Relaxed structures: Fm-3m Au(110) on P4/mcc NbTe4(110)

11 cells of Au(110) on 2 of NbTe4(110), with [3-3-2] along [1-10]; the film is strained by +1.1% and −3.9% in the plane and +2.2% along its normal. The learned potential PET-MAD placed the film on the substrate, for up to three pairs of terminations. DFT then relaxed up to 6 Å on each side of the interface, with the rest of the substrate held and the rest of the film rigid, and the same atoms of each slab alone.

The interface (Au88Nb12Te48), relaxed in r2SCAN+rVV10:
148
Lattice="0 9.2626 0 -13.789 0 0 0 0 40.32" pbc="T T F"
Te -10.34 0.589 7.386
Te -3.445 0.589 7.386
Te -6.894 8.68 7.393
Te 0.001 8.68 7.393
Te -13.785 1.968 8.372
Te -6.89 1.968 8.372
Te -10.343 7.304 8.374
Te -3.449 7.304 8.374
Nb -12.062 0.001 9.621
Nb -8.613 0.002 9.62
Nb -5.168 0.001 9.621
Nb -1.718 0.002 9.62
Te -10.341 2.227 10.301
Te -3.446 2.227 10.301
Te -13.788 7.031 10.306
Te -6.893 7.031 10.306
Te -6.896 0.85 11.793
Te -0.001 0.85 11.793
Te -10.341 8.408 11.796
Te -3.446 8.408 11.796
Te -6.896 3.738 11.87
Te -0.001 3.738 11.87
Te -10.344 5.525 11.87
Te -3.45 5.525 11.87
Te -10.342 2.468 13.214
Te -3.447 2.468 13.214
Te -6.895 6.794 13.214
Te 0 6.794 13.214
Nb -12.065 4.631 14.063
Nb -8.618 4.631 14.063
Nb -5.171 4.631 14.063
Nb -1.724 4.631 14.063
Te -6.895 2.468 14.912
Te 0 2.468 14.912
Te -10.342 6.794 14.912
Te -3.447 6.794 14.912
Te -3.47 3.732 16.21
Te -10.336 3.778 16.231
Te -6.908 5.504 16.227
Te -0.005 5.548 16.184
Te -3.604 0.792 16.499
Te -10.269 0.854 16.573
Te -6.999 8.429 16.574
Te -0.015 8.556 16.64
Te -3.545 6.995 17.831
Te -6.938 2.203 17.938
Te -0.038 2.218 17.878
Te -10.341 7.1 17.998
Nb -2.055 0.065 18.722
Nb -5.335 9.181 18.744
Nb -8.592 0.003 18.842
Nb -11.832 0.163 18.783
Te -0.014 7.396 19.444
Te -3.654 2.152 19.676
Te -10.259 2.256 19.797
Te -6.986 7.035 19.76
Te -3.476 7.832 20.628
Te -0.231 1.408 20.69
Te -6.805 1.278 20.853
Te -10.532 7.972 20.883
Au -13.374 6.908 22.018
Au -4.293 1.926 22.322
Au -0.881 3.477 22.438
Au -7.18 6.673 22.445
Au -8.599 9.213 22.442
Au -9.989 2.561 22.466
Au -2.236 5.936 22.577
Au -6 4.132 22.691
Au -11.227 5.131 22.679
Au -13.345 0.38 22.991
Au -3.61 8.591 23.105
Au -8.596 4.614 23.821
Au -7.416 2.082 23.987
Au -12.341 2.865 24.029
Au -3.396 3.864 24.019
Au -9.751 7.125 24.001
Au -6.206 8.839 24.015
Au -10.884 0.38 24.09
Au -2.09 1.368 24.083
Au -4.81 6.276 24.058
Au -13.621 5.372 24.221
Au -1.123 7.895 24.301
Au -4.796 1.677 25.286
Au -9.793 2.572 25.495
Au -6.102 4.136 25.536
Au -11.032 5.073 25.546
Au -7.328 6.664 25.47
Au -12.275 7.576 25.466
Au -8.545 9.24 25.591
Au -13.522 0.817 25.708
Au -1.008 3.346 25.676
Au -2.381 5.852 25.681
Au -3.623 8.425 25.763
Au -7.313 2.1 27.044
Au -12.265 2.958 27.047
Au -3.632 3.734 27.033
Au -8.567 4.622 27.034
Au -6.097 8.86 27.034
Au -11.039 0.402 27.055
Au -2.337 1.275 27.07
Au -13.548 5.482 27.082
Au -4.897 6.274 27.057
Au -9.811 7.139 27.05
Au -1.037 7.982 27.123
Au -13.592 0.833 28.549
Au -4.818 1.675 28.549
Au -9.832 2.517 28.549
Au -1.057 3.359 28.549
Au -6.071 4.201 28.549
Au -11.085 5.043 28.549
Au -2.31 5.885 28.549
Au -7.325 6.728 28.549
Au -12.339 7.57 28.549
Au -3.564 8.412 28.549
Au -8.578 9.254 28.549
Au -11.086 0.41 30.007
Au -2.311 1.252 30.007
Au -7.325 2.095 30.007
Au -12.339 2.937 30.007
Au -3.564 3.779 30.007
Au -8.579 4.621 30.007
Au -13.593 5.463 30.007
Au -4.818 6.305 30.007
Au -9.832 7.147 30.007
Au -1.057 7.989 30.007
Au -6.071 8.831 30.007
Au -13.592 0.831 31.599
Au -4.817 1.673 31.599
Au -9.832 2.515 31.599
Au -1.057 3.357 31.599
Au -6.071 4.199 31.599
Au -11.085 5.041 31.599
Au -2.31 5.883 31.599
Au -7.324 6.725 31.599
Au -12.339 7.567 31.599
Au -3.564 8.409 31.599
Au -8.578 9.251 31.599
Au -11.084 0.412 32.923
Au -2.309 1.254 32.923
Au -7.324 2.096 32.923
Au -12.338 2.938 32.923
Au -3.563 3.78 32.923
Au -8.577 4.622 32.923
Au -13.591 5.464 32.923
Au -4.817 6.306 32.923
Au -9.831 7.149 32.923
Au -1.056 7.99 32.923
Au -6.07 8.833 32.923

The strained slab of Fm-3m Au(110) alone (Au88), relaxed in r2SCAN+rVV10:
88
Lattice="0 9.2626 0 -13.789 0 0 0 0 24" pbc="T T F"
Au -13.63 0.83 6.913
Au -4.855 1.672 6.913
Au -9.869 2.514 6.913
Au -1.094 3.356 6.913
Au -6.109 4.198 6.913
Au -11.123 5.04 6.913
Au -2.348 5.882 6.913
Au -7.362 6.724 6.913
Au -12.376 7.566 6.913
Au -3.601 8.408 6.913
Au -8.616 9.25 6.913
Au -11.123 0.408 8.219
Au -2.348 1.25 8.219
Au -7.362 2.092 8.219
Au -12.376 2.934 8.219
Au -3.601 3.777 8.219
Au -8.616 4.619 8.219
Au -13.63 5.461 8.219
Au -4.855 6.303 8.219
Au -9.869 7.145 8.219
Au -1.094 7.987 8.219
Au -6.109 8.829 8.219
Au -13.63 0.829 9.808
Au -4.855 1.671 9.808
Au -9.869 2.513 9.808
Au -1.094 3.355 9.808
Au -6.109 4.197 9.808
Au -11.123 5.039 9.808
Au -2.348 5.881 9.808
Au -7.362 6.723 9.808
Au -12.376 7.565 9.808
Au -3.601 8.407 9.808
Au -8.616 9.249 9.808
Au -11.123 0.408 11.243
Au -2.348 1.25 11.243
Au -7.362 2.092 11.243
Au -12.376 2.934 11.243
Au -3.601 3.776 11.243
Au -8.616 4.618 11.243
Au -13.63 5.46 11.243
Au -4.855 6.302 11.243
Au -9.869 7.144 11.243
Au -1.094 7.986 11.243
Au -6.108 8.828 11.243
Au -13.63 0.828 12.757
Au -4.855 1.67 12.757
Au -9.869 2.512 12.757
Au -1.094 3.354 12.757
Au -6.108 4.196 12.757
Au -11.122 5.038 12.757
Au -2.348 5.88 12.757
Au -7.362 6.723 12.757
Au -12.376 7.565 12.757
Au -3.601 8.407 12.757
Au -8.615 9.249 12.757
Au -11.123 0.406 14.215
Au -2.348 1.248 14.215
Au -7.362 2.09 14.215
Au -12.376 2.932 14.215
Au -3.602 3.774 14.215
Au -8.616 4.616 14.215
Au -13.63 5.458 14.215
Au -4.855 6.3 14.215
Au -9.869 7.142 14.215
Au -1.094 7.984 14.215
Au -6.109 8.826 14.215
Au -13.629 0.826 15.807
Au -4.854 1.668 15.807
Au -9.869 2.51 15.807
Au -1.094 3.352 15.807
Au -6.108 4.194 15.807
Au -11.122 5.036 15.807
Au -2.347 5.878 15.807
Au -7.362 6.72 15.807
Au -12.376 7.562 15.807
Au -3.601 8.404 15.807
Au -8.615 9.246 15.807
Au -11.121 0.407 17.131
Au -2.347 1.249 17.131
Au -7.361 2.091 17.131
Au -12.375 2.933 17.131
Au -3.6 3.775 17.131
Au -8.614 4.617 17.131
Au -13.629 5.459 17.131
Au -4.854 6.301 17.131
Au -9.868 7.144 17.131
Au -1.093 7.986 17.131
Au -6.107 8.828 17.131
